Relaxed point defects in Bi2TeSe2 (R-3m)

Each is one defect in a periodic cell, named by the atoms that it adds and removes. Nearby atoms may have rearranged, and its site needn't be the most stable one. Unless it was free, the lattice is the bulk crystal's, which may come from another functional.

V in place of one Bi atom (Bi19Se20Te10V, charge +2), loosely relaxed in HSE06:
50
Lattice="-10.5889 3.6681 0 -4.2356 -4.8908 -9.9578 -6.3533 -6.1135 9.9578" pbc="T T T"
Te -4.252 -4.881 -9.912
Bi -8.457 -2.506 -7.832
Bi -12.656 -2.411 -7.786
Se -10.578 -3.716 -6.386
Se -6.335 -3.694 -6.385
Se -14.825 -3.626 -6.396
Se -12.662 0.039 -6.359
Se -16.966 -4.9 -3.561
Se -14.824 -1.24 -3.55
Se -12.743 -4.889 -3.519
Se -8.466 -4.892 -3.511
Se -10.552 -1.256 -3.483
Se -6.362 -1.228 -3.539
Bi -19.052 -6.085 -2.124
Bi -14.832 -6.09 -2.062
Bi -10.594 -6.128 -2.067
Bi -6.38 -6.12 -2.077
Bi -12.746 -2.442 -2.086
Bi -4.263 -2.45 -2.083
Bi -10.626 1.247 -2.068
Bi -8.483 -2.464 -2.042
Te -8.48 -7.353 0.014
Te -12.714 -7.316 0.036
Te -4.26 0.004 -0.01
Te -16.956 -7.319 0.051
Te -10.571 -3.68 0.054
Te -12.89 -0.098 0.141
Te -8.473 -0.009 0.102
Te -6.138 -3.793 0.15
Te -14.821 -3.46 0.164
Bi -16.889 -4.956 2.037
Bi -8.515 -4.819 2.036
Bi -6.423 -1.259 2.035
V -14.832 -1.214 2.047
Bi -2.008 -1.203 2.002
Bi -12.775 -4.948 2.058
Bi -10.611 -1.14 2.053
Bi -10.564 -8.541 2.173
Se -5.983 -5.905 3.211
Se -4.21 -2.884 3.208
Se -13.075 -2.251 3.23
Se -8.516 -2.417 3.529
Se -14.816 -6.137 3.566
Se -10.582 -6.062 3.559
Se -8.449 -7.345 6.419
Se -14.894 -3.708 6.416
Se -6.369 -3.677 6.415
Se -10.623 -3.621 6.421
Bi -12.704 -4.9 7.832
Bi -8.482 -4.898 7.881

V in place of one Bi atom (Bi19Se20Te10V, charge +1, atomic moments summing to 1.1 μB), loosely relaxed in HSE06:
50
Lattice="-10.5889 3.6681 0 -4.2356 -4.8908 -9.9578 -6.3533 -6.1135 9.9578" pbc="T T T"
Te -4.253 -4.884 -9.931
Bi -8.461 -2.482 -7.838
Bi -12.658 -2.43 -7.812
Se -10.567 -3.695 -6.382
Se -6.351 -3.691 -6.389
Se -14.814 -3.642 -6.396
Se -12.671 0.038 -6.386
Se -16.968 -4.894 -3.543
Se -12.74 -4.893 -3.53
Se -8.472 -4.902 -3.521
Se -10.553 -1.26 -3.497
Se -14.824 -1.237 -3.547
Se -6.361 -1.225 -3.534
Bi -19.07 -6.102 -2.1
Bi -14.841 -6.098 -2.065
Bi -10.603 -6.126 -2.068
Bi -6.386 -6.12 -2.081
Bi -12.732 -2.449 -2.099
Bi -4.251 -2.436 -2.093
Bi -8.472 -2.459 -2.045
Bi -10.606 1.234 -2.05
Te -8.48 -7.351 0.007
Te -16.954 -7.321 0.033
Te -12.712 -7.319 0.021
Te -10.574 -3.681 0.045
Te -4.253 0.003 -0.001
Te -6.181 -3.757 0.119
Te -14.818 -3.502 0.112
Te -12.872 -0.09 0.112
Te -8.478 -0.019 0.064
V -14.836 -1.257 1.946
Bi -16.885 -4.901 2.065
Bi -12.765 -4.872 2.088
Bi -8.48 -4.831 2.054
Bi -6.354 -1.294 2.082
Bi -2.067 -1.255 2.051
Bi -10.617 -1.168 2.062
Bi -10.583 -8.545 2.152
Se -4.211 -2.822 3.234
Se -6.015 -5.927 3.252
Se -13.032 -2.251 3.279
Se -10.581 -6.062 3.549
Se -8.508 -2.427 3.542
Se -14.816 -6.11 3.573
Se -8.458 -7.352 6.431
Se -14.884 -3.705 6.416
Se -6.375 -3.675 6.423
Se -10.631 -3.628 6.434
Bi -12.719 -4.887 7.869
Bi -8.482 -4.887 7.901

V in place of one Bi atom (Bi19Se20Te10V, atomic moments summing to 1.9 μB), loosely relaxed in HSE06:
50
Lattice="-10.5889 3.6681 0 -4.2356 -4.8908 -9.9578 -6.3533 -6.1135 9.9578" pbc="T T T"
Te -4.25 -4.882 -9.94
Bi -8.463 -2.47 -7.847
Bi -12.678 -2.44 -7.833
Se -14.83 -3.658 -6.4
Se -10.571 -3.692 -6.4
Se -6.36 -3.686 -6.399
Se -12.681 0.032 -6.394
Se -16.962 -4.896 -3.539
Se -12.737 -4.894 -3.531
Se -8.479 -4.902 -3.519
Se -14.827 -1.238 -3.543
Se -10.562 -1.248 -3.502
Se -6.367 -1.225 -3.531
Bi -19.08 -6.11 -2.085
Bi -14.845 -6.098 -2.064
Bi -10.603 -6.12 -2.058
Bi -6.375 -6.119 -2.088
Bi -12.71 -2.459 -2.078
Bi -4.248 -2.437 -2.102
Bi -8.471 -2.452 -2.045
Bi -10.607 1.232 -2.043
Te -16.955 -7.325 0.024
Te -12.714 -7.327 0.014
Te -8.477 -7.348 0.007
Te -10.582 -3.672 0.017
Te -8.483 -0.008 0.03
Te -4.246 0.004 0
Te -6.222 -3.74 0.077
Te -14.825 -3.539 0.08
Te -12.825 -0.065 0.078
V -14.818 -1.231 1.909
Bi -10.584 -8.543 2.14
Bi -16.881 -4.858 2.098
Bi -12.739 -4.856 2.094
Bi -8.42 -4.867 2.086
Bi -6.349 -1.302 2.08
Bi -2.108 -1.272 2.063
Bi -10.642 -1.211 2.084
Se -6.079 -5.952 3.298
Se -4.226 -2.766 3.276
Se -12.973 -2.289 3.31
Se -14.81 -6.1 3.573
Se -10.57 -6.07 3.558
Se -8.485 -2.443 3.553
Se -8.462 -7.34 6.423
Se -14.876 -3.702 6.431
Se -6.37 -3.667 6.425
Se -10.625 -3.633 6.437
Bi -12.737 -4.881 7.893
Bi -8.485 -4.878 7.891

V in place of one Bi atom (Bi19Se20Te10V, charge -1, atomic moments summing to 2.6 μB), loosely relaxed in HSE06:
50
Lattice="-10.5889 3.6681 0 -4.2356 -4.8908 -9.9578 -6.3533 -6.1135 9.9578" pbc="T T T"
Te -4.247 -4.884 -9.956
Bi -12.697 -2.449 -7.853
Bi -8.466 -2.445 -7.854
Se -14.837 -3.676 -6.399
Se -10.571 -3.675 -6.407
Se -6.374 -3.674 -6.398
Se -12.695 0.026 -6.403
Se -14.835 -1.238 -3.557
Se -16.959 -4.9 -3.545
Se -12.728 -4.895 -3.538
Se -8.479 -4.902 -3.531
Se -10.574 -1.247 -3.514
Se -6.363 -1.227 -3.536
Bi -19.095 -6.119 -2.071
Bi -14.85 -6.088 -2.065
Bi -10.605 -6.121 -2.068
Bi -6.363 -6.118 -2.085
Bi -12.707 -2.456 -2.063
Bi -4.245 -2.446 -2.1
Bi -8.455 -2.446 -2.05
Bi -10.612 1.219 -2.042
Te -16.958 -7.331 0.006
Te -12.714 -7.334 0
Te -8.481 -7.346 0.002
Te -10.583 -3.671 -0.004
Te -6.271 -3.711 0.045
Te -8.478 -0.003 0.002
Te -4.245 0.005 0.004
Te -14.823 -3.591 0.05
Te -12.784 -0.044 0.056
V -14.816 -1.233 1.86
Bi -10.592 -8.545 2.125
Bi -8.377 -4.901 2.117
Bi -16.891 -4.813 2.115
Bi -12.717 -4.818 2.107
Bi -6.313 -1.309 2.1
Bi -2.156 -1.293 2.097
Bi -10.654 -1.246 2.101
Se -6.126 -5.988 3.378
Se -4.227 -2.689 3.352
Se -12.904 -2.32 3.365
Se -14.809 -6.075 3.57
Se -10.559 -6.079 3.562
Se -8.468 -2.465 3.563
Se -8.469 -7.342 6.414
Se -14.87 -3.691 6.422
Se -6.371 -3.671 6.408
Se -10.62 -3.635 6.432
Bi -12.752 -4.873 7.907
Bi -8.492 -4.866 7.884

V in place of one Bi atom (Bi19Se20Te10V, charge -2, atomic moments summing to 3.3 μB), loosely relaxed in HSE06:
50
Lattice="-10.5889 3.6681 0 -4.2356 -4.8908 -9.9578 -6.3533 -6.1135 9.9578" pbc="T T T"
Te -4.262 -4.88 -9.93
Bi -12.693 -2.459 -7.831
Bi -8.452 -2.449 -7.844
Se -14.862 -3.699 -6.41
Se -10.581 -3.689 -6.412
Se -6.378 -3.679 -6.41
Se -12.684 0.037 -6.412
Se -16.981 -4.931 -3.529
Se -12.743 -4.921 -3.529
Se -8.491 -4.901 -3.523
Se -14.823 -1.228 -3.529
Se -10.544 -1.21 -3.513
Se -6.337 -1.201 -3.529
Bi -19.101 -6.129 -2.05
Bi -14.868 -6.124 -2.05
Bi -10.628 -6.115 -2.067
Bi -6.393 -6.12 -2.1
Bi -12.7 -2.449 -2.088
Bi -8.457 -2.423 -2.066
Bi -4.229 -2.425 -2.103
Bi -10.588 1.243 -2.034
Te -16.973 -7.33 0.022
Te -12.716 -7.334 0.012
Te -8.479 -7.347 0
Te -10.569 -3.669 -0.025
Te -6.264 -3.717 0.016
Te -14.804 -3.581 0.023
Te -12.78 -0.052 0.041
Te -8.481 0 0.007
Te -4.257 0.001 0.016
V -14.82 -1.228 1.828
Bi -10.575 -8.54 2.141
Bi -8.389 -4.891 2.102
Bi -16.88 -4.791 2.116
Bi -12.701 -4.823 2.093
Bi -10.663 -1.268 2.092
Bi -6.328 -1.318 2.092
Bi -2.169 -1.311 2.112
Se -12.916 -2.327 3.339
Se -6.116 -5.962 3.361
Se -4.263 -2.709 3.35
Se -14.79 -6.06 3.556
Se -10.544 -6.065 3.562
Se -8.476 -2.472 3.558
Se -8.447 -7.318 6.422
Se -14.858 -3.689 6.425
Se -10.62 -3.655 6.431
Se -6.385 -3.693 6.426
Bi -12.738 -4.869 7.931
Bi -8.479 -4.871 7.912

V in place of one Bi atom (Bi19Se20Te10V, charge -4, atomic moments summing to 2 μB), relaxed in HSE06:
50
Lattice="-10.5889 3.6681 0 -4.2356 -4.8908 -9.9578 -6.3533 -6.1135 9.9578" pbc="T T T"
Te -4.28 -4.876 -9.9
Bi -8.44 -2.477 -7.858
Bi -12.7 -2.473 -7.814
Se -14.882 -3.707 -6.407
Se -10.573 -3.706 -6.428
Se -6.378 -3.695 -6.43
Se -12.67 0.05 -6.43
Se -17.01 -4.948 -3.517
Se -12.746 -4.936 -3.506
Se -8.477 -4.889 -3.515
Se -14.819 -1.224 -3.543
Se -10.532 -1.178 -3.501
Se -6.312 -1.175 -3.52
Bi -10.63 -6.08 -2.07
Bi -6.394 -6.119 -2.1
Bi -12.725 -2.423 -2.084
Bi -8.465 -2.391 -2.084
Bi -4.215 -2.431 -2.108
Bi -19.118 -6.097 -2.045
Bi -14.877 -6.119 -2.029
Bi -10.586 1.277 -2.022
Te -16.983 -7.327 0.039
Te -12.711 -7.324 0.008
Te -8.477 -7.344 -0.005
Te -10.547 -3.659 -0.045
Te -6.247 -3.723 0.004
Te -14.784 -3.576 0.013
Te -12.795 -0.069 0.043
Te -8.496 -0.006 0.023
Te -4.266 -0.003 0.025
V -14.821 -1.238 1.796
Bi -10.581 -8.563 2.146
Bi -8.377 -4.908 2.093
Bi -16.864 -4.802 2.113
Bi -12.695 -4.841 2.086
Bi -2.17 -1.356 2.102
Bi -10.665 -1.285 2.122
Bi -6.32 -1.329 2.085
Se -6.1 -5.967 3.348
Se -4.276 -2.731 3.345
Se -12.938 -2.344 3.333
Se -14.776 -6.06 3.536
Se -10.53 -6.038 3.545
Se -8.493 -2.477 3.553
Se -8.413 -7.3 6.426
Se -14.882 -3.686 6.442
Se -6.395 -3.708 6.433
Se -10.633 -3.645 6.45
Bi -12.738 -4.858 7.948
Bi -8.474 -4.859 7.906

Mn in place of one Bi atom (Bi19MnSe20Te10, charge +4, atomic moments summing to 2.5 μB), loosely relaxed in r2SCAN+rVV10:
50
Lattice="-10.5889 3.6681 0 -4.2356 -4.8908 -9.9578 -6.3533 -6.1135 9.9578" pbc="T T T"
Te -4.264 -4.883 -9.92
Bi -8.466 -2.46 -7.778
Bi -12.686 -2.457 -7.737
Se -14.842 -3.673 -6.305
Se -10.584 -3.71 -6.28
Se -6.361 -3.712 -6.316
Se -12.686 0.065 -6.275
Se -16.959 -4.917 -3.637
Se -12.729 -4.941 -3.635
Se -8.48 -4.934 -3.624
Se -10.546 -1.26 -3.609
Se -14.806 -1.234 -3.632
Se -6.356 -1.217 -3.636
Bi -6.373 -6.122 -2.157
Bi -12.712 -2.473 -2.16
Bi -8.492 -2.451 -2.155
Bi -4.221 -2.415 -2.153
Bi -19.051 -6.103 -2.125
Bi -14.854 -6.134 -2.14
Bi -10.593 -6.142 -2.095
Bi -10.576 1.283 -2.121
Te -12.736 -7.301 0.046
Te -8.475 -7.348 0.012
Te -10.578 -3.689 0.033
Te -4.249 0.007 0.007
Te -16.942 -7.304 0.072
Te -6.19 -3.769 0.116
Te -14.821 -3.499 0.138
Te -12.851 -0.114 0.104
Te -8.491 -0.009 0.079
Mn -14.825 -1.212 1.788
Bi -8.44 -4.856 2.136
Bi -6.367 -1.293 2.14
Bi -2.089 -1.276 2.112
Bi -10.635 -1.218 2.138
Bi -10.59 -8.519 2.211
Bi -16.907 -4.873 2.15
Bi -12.748 -4.829 2.154
Se -5.977 -5.862 3.31
Se -4.232 -2.886 3.294
Se -13.108 -2.199 3.334
Se -14.835 -6.091 3.66
Se -10.584 -6.044 3.672
Se -8.491 -2.442 3.658
Se -8.431 -7.301 6.332
Se -14.863 -3.71 6.345
Se -10.652 -3.636 6.344
Se -6.331 -3.691 6.351
Bi -12.733 -4.923 7.86
Bi -8.464 -4.862 7.896

Mn in place of one Bi atom (Bi19MnSe20Te10, charge +2, atomic moments summing to 2.5 μB), loosely relaxed in r2SCAN+rVV10:
50
Lattice="-10.5889 3.6681 0 -4.2356 -4.8908 -9.9578 -6.3533 -6.1135 9.9578" pbc="T T T"
Te -4.26 -4.892 -9.932
Bi -8.468 -2.464 -7.789
Bi -12.683 -2.446 -7.77
Se -14.83 -3.656 -6.325
Se -10.573 -3.695 -6.303
Se -6.365 -3.682 -6.313
Se -12.702 0.04 -6.299
Se -16.971 -4.906 -3.628
Se -12.724 -4.914 -3.609
Se -8.47 -4.933 -3.613
Se -10.552 -1.265 -3.589
Se -14.814 -1.237 -3.611
Se -6.357 -1.211 -3.608
Bi -19.063 -6.105 -2.108
Bi -14.853 -6.128 -2.134
Bi -10.595 -6.14 -2.085
Bi -6.374 -6.129 -2.141
Bi -12.715 -2.471 -2.129
Bi -8.493 -2.454 -2.132
Bi -4.228 -2.421 -2.146
Bi -10.571 1.264 -2.102
Te -8.479 -7.35 0.009
Te -16.942 -7.3 0.046
Te -12.732 -7.305 0.024
Te -10.566 -3.68 0.03
Te -4.251 0.004 0.007
Te -6.185 -3.759 0.119
Te -14.82 -3.515 0.135
Te -12.849 -0.082 0.113
Te -8.491 -0.02 0.056
Mn -14.822 -1.216 1.801
Bi -16.914 -4.874 2.14
Bi -8.435 -4.857 2.136
Bi -12.742 -4.845 2.14
Bi -6.356 -1.29 2.132
Bi -2.109 -1.262 2.117
Bi -10.642 -1.214 2.133
Bi -10.591 -8.53 2.201
Se -5.975 -5.885 3.305
Se -4.232 -2.867 3.294
Se -13.089 -2.226 3.327
Se -14.824 -6.093 3.642
Se -8.491 -2.444 3.635
Se -10.571 -6.06 3.656
Se -8.433 -7.32 6.345
Se -14.87 -3.711 6.354
Se -6.352 -3.685 6.366
Se -10.646 -3.632 6.351
Bi -12.731 -4.905 7.873
Bi -8.472 -4.873 7.882

Mn in place of one Bi atom (Bi19MnSe20Te10, atomic moments summing to 3.9 μB), loosely relaxed in r2SCAN+rVV10:
50
Lattice="-10.5889 3.6681 0 -4.2356 -4.8908 -9.9578 -6.3533 -6.1135 9.9578" pbc="T T T"
Te -4.256 -4.893 -9.935
Bi -8.469 -2.464 -7.807
Bi -12.695 -2.436 -7.798
Se -14.837 -3.662 -6.324
Se -10.571 -3.678 -6.317
Se -6.361 -3.668 -6.313
Se -12.677 0.043 -6.333
Se -16.977 -4.914 -3.618
Se -12.729 -4.901 -3.608
Se -8.475 -4.912 -3.601
Se -14.815 -1.24 -3.623
Se -10.555 -1.247 -3.572
Se -6.362 -1.23 -3.601
Bi -19.097 -6.114 -2.1
Bi -14.851 -6.074 -2.082
Bi -10.604 -6.13 -2.095
Bi -6.366 -6.143 -2.134
Bi -12.705 -2.465 -2.128
Bi -8.455 -2.474 -2.072
Bi -4.236 -2.433 -2.144
Bi -10.584 1.225 -2.083
Te -16.958 -7.321 0.027
Te -12.719 -7.331 0.011
Te -8.475 -7.345 -0.001
Te -10.564 -3.678 0.024
Te -14.815 -3.611 0.031
Te -8.498 -0.011 0.04
Te -4.254 -0.002 0.002
Te -6.248 -3.726 0.065
Te -12.862 -0.087 0.134
Mn -14.8 -1.183 1.88
Bi -12.729 -4.853 2.125
Bi -8.415 -4.866 2.121
Bi -16.882 -4.846 2.102
Bi -6.326 -1.283 2.143
Bi -10.64 -1.23 2.149
Bi -10.587 -8.543 2.164
Bi -2.148 -1.265 2.151
Se -5.963 -5.891 3.33
Se -4.24 -2.711 3.408
Se -13.013 -2.287 3.375
Se -14.816 -6.1 3.625
Se -10.568 -6.073 3.63
Se -8.481 -2.452 3.636
Se -8.447 -7.337 6.342
Se -6.374 -3.676 6.348
Se -14.901 -3.711 6.354
Se -10.647 -3.653 6.356
Bi -12.728 -4.894 7.863
Bi -8.503 -4.866 7.851

Mn in place of one Bi atom (Bi19MnSe20Te10, charge -2, atomic moments summing to 3.9 μB), loosely relaxed in r2SCAN+rVV10:
50
Lattice="-10.5889 3.6681 0 -4.2356 -4.8908 -9.9578 -6.3533 -6.1135 9.9578" pbc="T T T"
Te -4.261 -4.886 -9.935
Bi -12.701 -2.456 -7.805
Bi -8.453 -2.446 -7.816
Se -14.853 -3.688 -6.356
Se -6.364 -3.683 -6.36
Se -12.666 0.037 -6.356
Se -10.586 -3.683 -6.348
Se -16.981 -4.922 -3.595
Se -12.738 -4.92 -3.597
Se -8.474 -4.908 -3.595
Se -14.815 -1.223 -3.607
Se -10.534 -1.226 -3.561
Se -6.327 -1.219 -3.59
Bi -19.106 -6.139 -2.098
Bi -10.623 -6.126 -2.128
Bi -6.379 -6.128 -2.137
Bi -8.415 -2.456 -2.07
Bi -12.694 -2.435 -2.136
Bi -4.216 -2.427 -2.128
Bi -14.868 -6.06 -2.041
Bi -10.62 1.206 -2.034
Te -16.966 -7.335 0.011
Te -12.708 -7.341 0.005
Te -8.476 -7.346 0
Te -10.568 -3.678 -0.023
Te -14.804 -3.605 0.006
Te -12.78 -0.059 0.043
Te -8.476 -0.003 0.014
Te -4.258 0.001 0.012
Te -6.259 -3.726 0.051
Bi -8.419 -4.891 2.109
Bi -16.885 -4.807 2.116
Bi -12.715 -4.832 2.105
Bi -10.654 -1.258 2.102
Bi -6.34 -1.292 2.125
Bi -2.153 -1.289 2.123
Mn -14.84 -1.173 2.059
Bi -10.561 -8.539 2.161
Se -6.159 -5.991 3.439
Se -12.908 -2.334 3.416
Se -4.253 -2.643 3.459
Se -14.79 -6.076 3.61
Se -10.567 -6.068 3.611
Se -8.494 -2.463 3.608
Se -6.39 -3.701 6.346
Se -8.446 -7.339 6.356
Se -14.871 -3.691 6.37
Se -10.629 -3.649 6.359
Bi -8.509 -4.871 7.845
Bi -12.725 -4.856 7.863

Mn in place of one Bi atom (Bi19MnSe20Te10, charge -1, atomic moments summing to 4.6 μB), loosely relaxed in r2SCAN+rVV10:
50
Lattice="-10.5889 3.6681 0 -4.2356 -4.8908 -9.9578 -6.3533 -6.1135 9.9578" pbc="T T T"
Te -4.242 -4.889 -9.948
Bi -8.469 -2.45 -7.827
Bi -12.699 -2.442 -7.823
Se -14.831 -3.67 -6.343
Se -10.569 -3.668 -6.338
Se -6.366 -3.673 -6.342
Se -12.695 0.024 -6.338
Se -16.963 -4.903 -3.611
Se -12.724 -4.901 -3.607
Se -8.474 -4.909 -3.607
Se -14.836 -1.236 -3.625
Se -10.577 -1.244 -3.577
Se -6.358 -1.234 -3.601
Bi -19.095 -6.132 -2.111
Bi -14.849 -6.053 -2.062
Bi -10.599 -6.123 -2.112
Bi -6.361 -6.131 -2.125
Bi -8.423 -2.476 -2.055
Bi -12.693 -2.447 -2.12
Bi -4.234 -2.437 -2.14
Bi -10.636 1.186 -2.054
Te -16.955 -7.335 0.001
Te -12.711 -7.335 -0.006
Te -8.48 -7.342 0.002
Te -10.586 -3.671 -0.007
Te -6.282 -3.707 0.042
Te -14.829 -3.6 0.039
Te -12.785 -0.047 0.05
Te -8.476 -0.005 0.011
Te -4.243 0 0.001
Bi -10.587 -8.549 2.146
Bi -8.409 -4.895 2.128
Bi -16.905 -4.824 2.128
Bi -12.714 -4.835 2.13
Bi -6.326 -1.286 2.126
Bi -2.149 -1.276 2.115
Mn -14.811 -1.203 2.058
Bi -10.64 -1.238 2.12
Se -6.155 -5.999 3.442
Se -4.229 -2.638 3.449
Se -12.883 -2.341 3.445
Se -14.812 -6.087 3.622
Se -10.576 -6.083 3.623
Se -8.472 -2.453 3.618
Se -8.461 -7.347 6.342
Se -6.371 -3.675 6.338
Se -14.872 -3.689 6.363
Se -10.621 -3.643 6.359
Bi -8.507 -4.867 7.837
Bi -12.738 -4.866 7.851

Mn in place of one Bi atom (Bi19MnSe20Te10, charge +1, atomic moments summing to 3.1 μB), loosely relaxed in r2SCAN+rVV10:
50
Lattice="-10.5889 3.6681 0 -4.2356 -4.8908 -9.9578 -6.3533 -6.1135 9.9578" pbc="T T T"
Bi -8.474 -2.475 -7.793
Bi -12.685 -2.446 -7.775
Se -14.839 -3.656 -6.321
Se -10.578 -3.701 -6.315
Se -6.372 -3.688 -6.308
Se -12.691 0.027 -6.301
Se -17 -4.907 -3.609
Se -12.746 -4.903 -3.59
Se -8.486 -4.938 -3.589
Se -10.566 -1.268 -3.576
Se -14.831 -1.246 -3.603
Se -6.365 -1.218 -3.588
Bi -19.09 -6.107 -2.094
Bi -14.864 -6.123 -2.119
Bi -10.619 -6.135 -2.066
Bi -6.39 -6.136 -2.12
Bi -12.728 -2.475 -2.114
Bi -8.501 -2.458 -2.106
Bi -4.242 -2.435 -2.14
Bi -10.586 1.249 -2.089
Te -8.489 -7.359 0.02
Te -16.964 -7.31 0.047
Te -12.738 -7.314 0.029
Te -10.568 -3.678 0.041
Te -4.264 -0.002 0.009
Te -0.045 -0.014 0.034
Te -6.202 -3.756 0.113
Te -14.825 -3.519 0.138
Te -12.854 -0.077 0.123
Te -8.499 -0.034 0.058
Mn -14.834 -1.226 1.805
Bi -12.747 -4.871 2.14
Bi -8.434 -4.871 2.141
Bi -6.364 -1.303 2.13
Bi -2.118 -1.272 2.125
Bi -10.649 -1.215 2.138
Bi -10.598 -8.548 2.206
Bi -16.902 -4.871 2.151
Se -5.978 -5.897 3.323
Se -4.243 -2.883 3.302
Se -13.094 -2.24 3.322
Se -14.817 -6.109 3.645
Se -8.5 -2.451 3.632
Se -10.572 -6.079 3.651
Se -8.441 -7.326 6.351
Se -14.889 -3.713 6.364
Se -6.379 -3.674 6.381
Se -10.666 -3.627 6.36
Bi -12.744 -4.896 7.887
Bi -8.487 -4.876 7.879

Mn in place of one Bi atom (Bi19MnSe20Te10, charge +1, atomic moments summing to 3.2 μB), relaxed in HSE06:
50
Lattice="-10.5889 3.6681 0 -4.2356 -4.8908 -9.9578 -6.3533 -6.1135 9.9578" pbc="T T T"
Bi -8.476 -2.471 -7.823
Bi -12.681 -2.446 -7.811
Se -14.838 -3.658 -6.379
Se -10.584 -3.687 -6.37
Se -6.372 -3.678 -6.365
Se -12.7 0.021 -6.36
Se -16.993 -4.905 -3.554
Se -12.745 -4.898 -3.537
Se -8.487 -4.917 -3.528
Se -10.568 -1.269 -3.529
Se -14.832 -1.243 -3.549
Se -6.368 -1.22 -3.533
Bi -19.09 -6.101 -2.056
Bi -14.858 -6.129 -2.092
Bi -6.401 -6.136 -2.101
Bi -12.725 -2.478 -2.094
Bi -8.51 -2.446 -2.076
Bi -4.252 -2.435 -2.109
Bi -10.587 1.253 -2.063
Bi -10.619 -6.138 -2.037
Te -8.488 -7.361 0.012
Te -16.964 -7.314 0.039
Te -12.735 -7.32 0.023
Te -10.576 -3.676 0.036
Te -8.496 -0.026 0.049
Te -4.264 -0.005 0.015
Te -0.042 -0.011 0.021
Te -6.226 -3.748 0.103
Te -14.822 -3.543 0.122
Te -12.832 -0.068 0.11
Mn -14.824 -1.228 1.771
Bi -16.907 -4.874 2.123
Bi -12.742 -4.874 2.107
Bi -8.441 -4.872 2.114
Bi -6.363 -1.298 2.1
Bi -2.115 -1.27 2.1
Bi -10.641 -1.216 2.103
Bi -10.599 -8.545 2.171
Se -6.019 -5.924 3.292
Se -4.241 -2.829 3.277
Se -13.044 -2.264 3.294
Se -14.818 -6.105 3.588
Se -10.571 -6.09 3.597
Se -8.494 -2.458 3.577
Se -8.46 -7.338 6.414
Se -14.894 -3.721 6.427
Se -6.385 -3.677 6.44
Se -10.654 -3.63 6.426
Bi -12.739 -4.901 7.923
Bi -8.481 -4.884 7.919

Mn in place of one Bi atom (Bi19MnSe20Te10, atomic moments summing to 4 μB), loosely relaxed in HSE06:
50
Lattice="-10.5889 3.6681 0 -4.2356 -4.8908 -9.9578 -6.3533 -6.1135 9.9578" pbc="T T T"
Bi -8.466 -2.462 -7.841
Bi -12.699 -2.44 -7.844
Se -14.839 -3.666 -6.382
Se -10.577 -3.661 -6.382
Se -6.357 -3.654 -6.373
Se -12.683 0.034 -6.406
Se -16.975 -4.9 -3.556
Se -12.726 -4.897 -3.553
Se -14.811 -1.246 -3.566
Se -8.47 -4.897 -3.531
Se -10.553 -1.257 -3.522
Se -6.359 -1.24 -3.543
Bi -19.104 -6.104 -2.059
Bi -14.856 -6.083 -2.062
Bi -10.605 -6.125 -2.066
Bi -6.369 -6.143 -2.099
Bi -12.711 -2.473 -2.099
Bi -4.241 -2.439 -2.116
Bi -10.582 1.231 -2.062
Bi -8.469 -2.458 -2.046
Te -16.958 -7.333 0.012
Te -12.718 -7.337 -0.005
Te -8.474 -7.346 -0.007
Te -14.814 -3.651 0
Te -10.564 -3.679 0.02
Te -8.504 -0.008 0.027
Te -4.253 -0.006 0
Te -0.017 0.005 -0.001
Te -6.243 -3.724 0.08
Te -12.851 -0.083 0.131
Mn -14.804 -1.165 1.896
Bi -10.585 -8.54 2.128
Bi -16.879 -4.856 2.064
Bi -12.726 -4.853 2.079
Bi -8.418 -4.867 2.096
Bi -6.313 -1.269 2.12
Bi -2.149 -1.255 2.131
Bi -10.624 -1.226 2.106
Se -6.038 -5.947 3.305
Se -12.954 -2.308 3.342
Se -4.23 -2.591 3.419
Se -14.81 -6.096 3.559
Se -10.575 -6.081 3.56
Se -8.464 -2.459 3.576
Se -8.467 -7.348 6.403
Se -14.899 -3.714 6.42
Se -10.644 -3.681 6.415
Se -6.384 -3.674 6.413
Bi -12.719 -4.903 7.9
Bi -8.504 -4.877 7.881

Mn in place of one Bi atom (Bi19MnSe20Te10, charge -1, atomic moments summing to 4.6 μB), relaxed in HSE06:
50
Lattice="-10.5889 3.6681 0 -4.2356 -4.8908 -9.9578 -6.3533 -6.1135 9.9578" pbc="T T T"
Bi -12.702 -2.445 -7.857
Bi -8.464 -2.449 -7.859
Se -14.832 -3.673 -6.407
Se -10.569 -3.666 -6.413
Se -6.367 -3.67 -6.406
Se -12.699 0.023 -6.414
Se -14.835 -1.237 -3.562
Se -16.96 -4.892 -3.537
Se -12.725 -4.895 -3.544
Se -8.475 -4.905 -3.533
Se -10.588 -1.244 -3.512
Se -6.357 -1.232 -3.541
Bi -19.099 -6.132 -2.083
Bi -10.605 -6.119 -2.082
Bi -6.362 -6.12 -2.094
Bi -12.699 -2.448 -2.09
Bi -4.246 -2.44 -2.11
Bi -14.848 -6.06 -2.038
Bi -8.427 -2.468 -2.03
Bi -10.636 1.196 -2.032
Te -10.592 -10.995 0.003
Te -16.957 -7.34 -0.003
Te -12.71 -7.339 -0.012
Te -8.48 -7.344 -0.001
Te -10.591 -3.669 -0.011
Te -6.288 -3.701 0.033
Te -14.829 -3.608 0.027
Te -12.78 -0.045 0.043
Te -8.472 -0.001 -0.002
Te -4.245 0.002 -0.002
Bi -10.59 -8.551 2.114
Bi -8.404 -4.893 2.095
Bi -16.896 -4.828 2.095
Bi -12.711 -4.84 2.096
Bi -6.326 -1.288 2.089
Bi -2.143 -1.272 2.081
Mn -14.809 -1.216 2.067
Bi -10.628 -1.239 2.085
Se -6.205 -6.029 3.412
Se -4.227 -2.592 3.403
Se -12.827 -2.369 3.405
Se -10.571 -6.087 3.55
Se -14.809 -6.085 3.559
Se -8.463 -2.455 3.554
Se -8.481 -7.35 6.414
Se -14.862 -3.687 6.426
Se -10.613 -3.653 6.429
Se -6.377 -3.672 6.407
Bi -12.738 -4.864 7.88
Bi -8.507 -4.868 7.87
